Relaxed structures: I4/m Ti5Se4(110) on Fm-3m TiN(100)

4 cells of Ti5Se4(110) on 10 of TiN(100), with [001] along [01-3]; the film is strained by −2.0% and −4.0% in the plane and +1.9% along its normal. The learned potential PET-MAD placed the film on the substrate, for up to three pairs of terminations. DFT then relaxed up to 6 Å on each side of the interface, with the rest of the substrate held and the rest of the film rigid, and the same atoms of each slab alone.

The interface (60 N, 32 Se and 100 Ti atoms), relaxed in r2SCAN+rVV10:
192
Lattice="2.9929 5.9858 0 -11.9716 5.9858 0 0 0 38.4" pbc="T T F"
N -5.984 2.993 6.914
N -2.991 2.993 6.914
N 0.001 2.992 6.914
N -11.97 5.985 6.914
N -8.977 5.985 6.914
N -5.984 5.985 6.914
N -2.991 5.985 6.914
N 0.001 5.985 6.914
N -8.977 8.978 6.914
N -5.984 8.978 6.914
Ti -1.496 1.494 7.096
Ti -7.482 4.487 7.096
Ti -4.489 4.487 7.096
Ti -1.496 4.487 7.096
Ti 1.497 4.487 7.096
Ti -10.475 7.48 7.096
Ti -7.482 7.48 7.096
Ti -4.489 7.48 7.096
Ti -1.496 7.48 7.096
Ti -7.482 10.473 7.096
N -1.497 1.495 9.077
Ti -2.995 2.991 9.097
Ti -0.002 2.991 9.097
N -7.482 4.488 9.077
N -4.49 4.488 9.077
N -1.497 4.488 9.077
N 1.496 4.488 9.077
Ti -8.981 5.984 9.097
Ti -5.988 5.984 9.097
Ti -2.995 5.984 9.097
Ti -0.002 5.984 9.097
Ti 2.991 5.984 9.097
N -10.475 7.48 9.077
N -7.482 7.48 9.077
N -4.49 7.48 9.077
N -1.497 7.48 9.077
Ti -8.981 8.977 9.097
Ti -5.988 8.977 9.097
Ti -2.995 8.977 9.097
N -7.482 10.473 9.077
Ti -1.499 1.496 11.177
N -2.993 2.992 11.207
N 0 2.992 11.207
Ti -7.485 4.489 11.177
Ti -4.492 4.489 11.177
Ti -1.499 4.489 11.177
Ti 1.494 4.489 11.177
N -8.979 5.984 11.207
N -5.986 5.984 11.207
N -2.993 5.984 11.207
N 0 5.984 11.207
N 2.992 5.984 11.207
Ti -10.478 7.482 11.177
Ti -7.485 7.482 11.177
Ti -4.492 7.482 11.177
Ti -1.499 7.482 11.177
N -8.979 8.977 11.207
N -5.986 8.977 11.207
N -2.993 8.977 11.207
Ti -7.485 10.475 11.177
N -1.504 1.492 13.306
Ti -5.979 2.995 13.327
Ti -2.998 2.995 13.34
Ti -0.017 2.994 13.318
N -7.475 4.496 13.284
N -4.485 4.495 13.286
N -1.501 4.49 13.289
N 1.486 4.485 13.298
Ti -8.975 5.982 13.306
Ti -5.975 5.995 13.321
Ti -2.984 5.986 13.333
Ti -0.005 5.989 13.333
Ti 2.987 5.979 13.315
N -10.48 7.483 13.258
N -7.477 7.485 13.268
N -4.482 7.489 13.307
N -1.495 7.486 13.29
Ti -8.978 8.983 13.311
Ti -5.984 8.988 13.321
N -7.485 10.477 13.267
Ti -10.497 7.472 15.348
N -5.97 3.012 15.433
N -0.017 2.977 15.404
Ti -7.432 4.505 15.409
Ti -4.494 4.519 15.412
Ti -1.493 4.495 15.413
Ti 1.463 4.463 15.438
N -8.965 5.993 15.405
N -5.972 6.02 15.415
N -2.989 6 15.448
N 2.975 5.967 15.402
Ti -7.478 7.505 15.363
Ti -1.502 7.485 15.415
N -8.99 8.974 15.418
N -5.97 9.005 15.415
Ti -7.487 10.484 15.358
Ti -1.494 1.459 15.459
N -2.99 2.992 15.451
N -0.008 5.974 15.467
Ti -4.475 7.526 15.466
Ti -0.034 2.912 17.424
Ti -3.002 3.011 17.438
Ti -8.954 6.014 17.389
Ti -6.003 6.11 17.434
N -10.473 7.437 17.375
Ti -9.009 8.931 17.422
Ti -6.042 9.078 17.408
Ti -8.915 11.874 17.42
Ti -5.922 3.051 17.486
N -4.467 4.526 17.5
Ti -2.972 5.97 17.486
Ti -0.03 5.98 17.506
N -7.495 7.531 17.497
N -1.48 7.472 17.51
N -7.455 10.482 17.469
N 1.425 4.401 17.618
N -1.519 4.476 17.558
N -7.45 4.57 17.579
N -1.47 1.433 17.73
N -4.503 7.592 17.666
Ti -0.893 1.1 19.794
Ti -4.597 8.026 19.768
Ti 0.745 3.942 19.878
Se -5.149 2.867 20.124
Ti -6.085 5.195 20.096
Se -8.813 10.64 20.112
Se -3.55 5.818 20.18
Se -10.349 7.538 20.169
Se -0.126 6.184 20.732
Se -1.596 3.218 20.831
Se -8.405 4.476 20.757
Se -6.886 7.542 20.785
Ti -8.922 8.684 21.942
Ti -3.713 4.089 21.98
Ti -10.419 5.677 21.951
Ti -2.206 7.112 21.954
Ti -6.412 3.594 22.326
Ti 1.842 5.175 22.305
Ti -4.924 6.555 22.349
Ti 0.359 2.202 22.353
Ti -2.324 1.627 22.744
Ti -7.609 6.041 22.739
Ti -6.092 9.041 22.745
Ti -0.801 4.648 22.756
Se -4.423 2.597 23.909
Se -2.911 5.597 23.902
Se -9.622 7.153 23.889
Se -8.135 10.142 23.88
Ti 0.009 0.466 24.624
Se -0.974 2.822 24.614
Ti 1.5 3.45 24.629
Se -7.729 4.263 24.607
Ti -5.255 4.905 24.632
Se 0.542 5.812 24.609
Se -6.249 7.253 24.613
Ti -3.78 7.889 24.625
Ti -0.131 2.368 27.017
Ti -6.865 3.864 27.017
Se -4.394 4.493 27.014
Ti 1.366 5.361 27.017
Se -11.128 5.989 27.014
Ti -5.368 6.857 27.017
Se -2.897 7.486 27.014
Se -9.632 8.982 27.014
Se -2.474 1.666 27.775
Se -0.977 4.659 27.775
Se -7.711 6.156 27.775
Se -6.215 9.149 27.775
Ti -4.532 2.694 28.859
Ti -3.036 5.687 28.859
Ti -9.77 7.183 28.859
Ti -8.274 10.176 28.859
Ti -0.489 0.677 29.273
Ti 1.007 3.67 29.273
Ti -5.727 5.166 29.273
Ti -4.23 8.159 29.273
Ti -1.706 3.152 29.74
Ti -8.44 4.649 29.74
Ti -0.21 6.145 29.74
Ti -6.944 7.642 29.74
Se -3.74 4.168 30.833
Se -10.474 5.664 30.833
Se -2.244 7.161 30.833
Se -8.978 8.657 30.833
Ti 0.621 1.989 31.315
Ti -6.113 3.486 31.315
Ti 2.118 4.982 31.315
Ti -4.616 6.479 31.315
Se -1.801 1.33 31.573
Se -0.305 4.323 31.573
Se -7.039 5.819 31.573
Se -5.543 8.812 31.573

The strained slab of I4/m Ti5Se4(110) alone (32 Se and 40 Ti atoms), relaxed in r2SCAN+rVV10:
72
Lattice="2.9929 5.9858 0 -11.9716 5.9858 0 0 0 25.6" pbc="T T F"
Se -5.077 3.003 7.032
Se -3.581 5.996 7.031
Se -10.315 7.492 7.031
Se -8.818 10.485 7.032
Ti -0.773 0.85 7.244
Ti 0.724 3.843 7.244
Ti -6.01 5.339 7.244
Ti -4.514 8.333 7.244
Se -1.639 3.154 7.761
Se -8.373 4.651 7.761
Se -0.143 6.147 7.761
Se -6.876 7.643 7.761
Ti -3.664 4.167 8.876
Ti -10.398 5.663 8.876
Ti -2.168 7.159 8.876
Ti -8.902 8.656 8.876
Ti 0.351 2.159 9.322
Ti -6.383 3.656 9.322
Ti 1.847 5.152 9.322
Ti -4.887 6.649 9.322
Ti -2.35 1.639 9.734
Ti -0.853 4.632 9.734
Ti -7.588 6.128 9.734
Ti -6.091 9.121 9.734
Se -4.393 2.66 10.834
Se -2.896 5.653 10.834
Se -9.63 7.15 10.834
Se -8.134 10.142 10.834
Ti 0.002 0.463 11.571
Se -0.972 2.821 11.586
Ti 1.499 3.456 11.571
Se -7.706 4.317 11.586
Ti -5.235 4.952 11.571
Se 0.524 5.814 11.586
Se -6.21 7.31 11.586
Ti -3.739 7.945 11.571
Ti -0.092 2.383 13.974
Ti -6.826 3.879 13.974
Se -4.355 4.508 13.971
Ti 1.405 5.376 13.974
Se -11.089 6.004 13.971
Ti -5.33 6.872 13.974
Se -2.859 7.501 13.971
Se -9.593 8.997 13.971
Se -2.435 1.681 14.732
Se -0.938 4.674 14.732
Se -7.673 6.171 14.732
Se -6.176 9.164 14.732
Ti -4.494 2.709 15.816
Ti -2.997 5.702 15.816
Ti -9.731 7.198 15.816
Ti -8.235 10.191 15.816
Ti -0.45 0.692 16.23
Ti 1.046 3.685 16.23
Ti -5.688 5.181 16.23
Ti -4.192 8.174 16.23
Ti -1.667 3.167 16.697
Ti -8.402 4.664 16.697
Ti -0.171 6.16 16.697
Ti -6.905 7.657 16.697
Se -3.701 4.183 17.79
Se -10.435 5.679 17.79
Se -2.205 7.176 17.79
Se -8.939 8.672 17.79
Ti 0.66 2.004 18.272
Ti -6.074 3.501 18.272
Ti 2.157 4.997 18.272
Ti -4.577 6.494 18.272
Se -1.763 1.345 18.529
Se -0.266 4.338 18.529
Se -7 5.834 18.529
Se -5.504 8.827 18.529
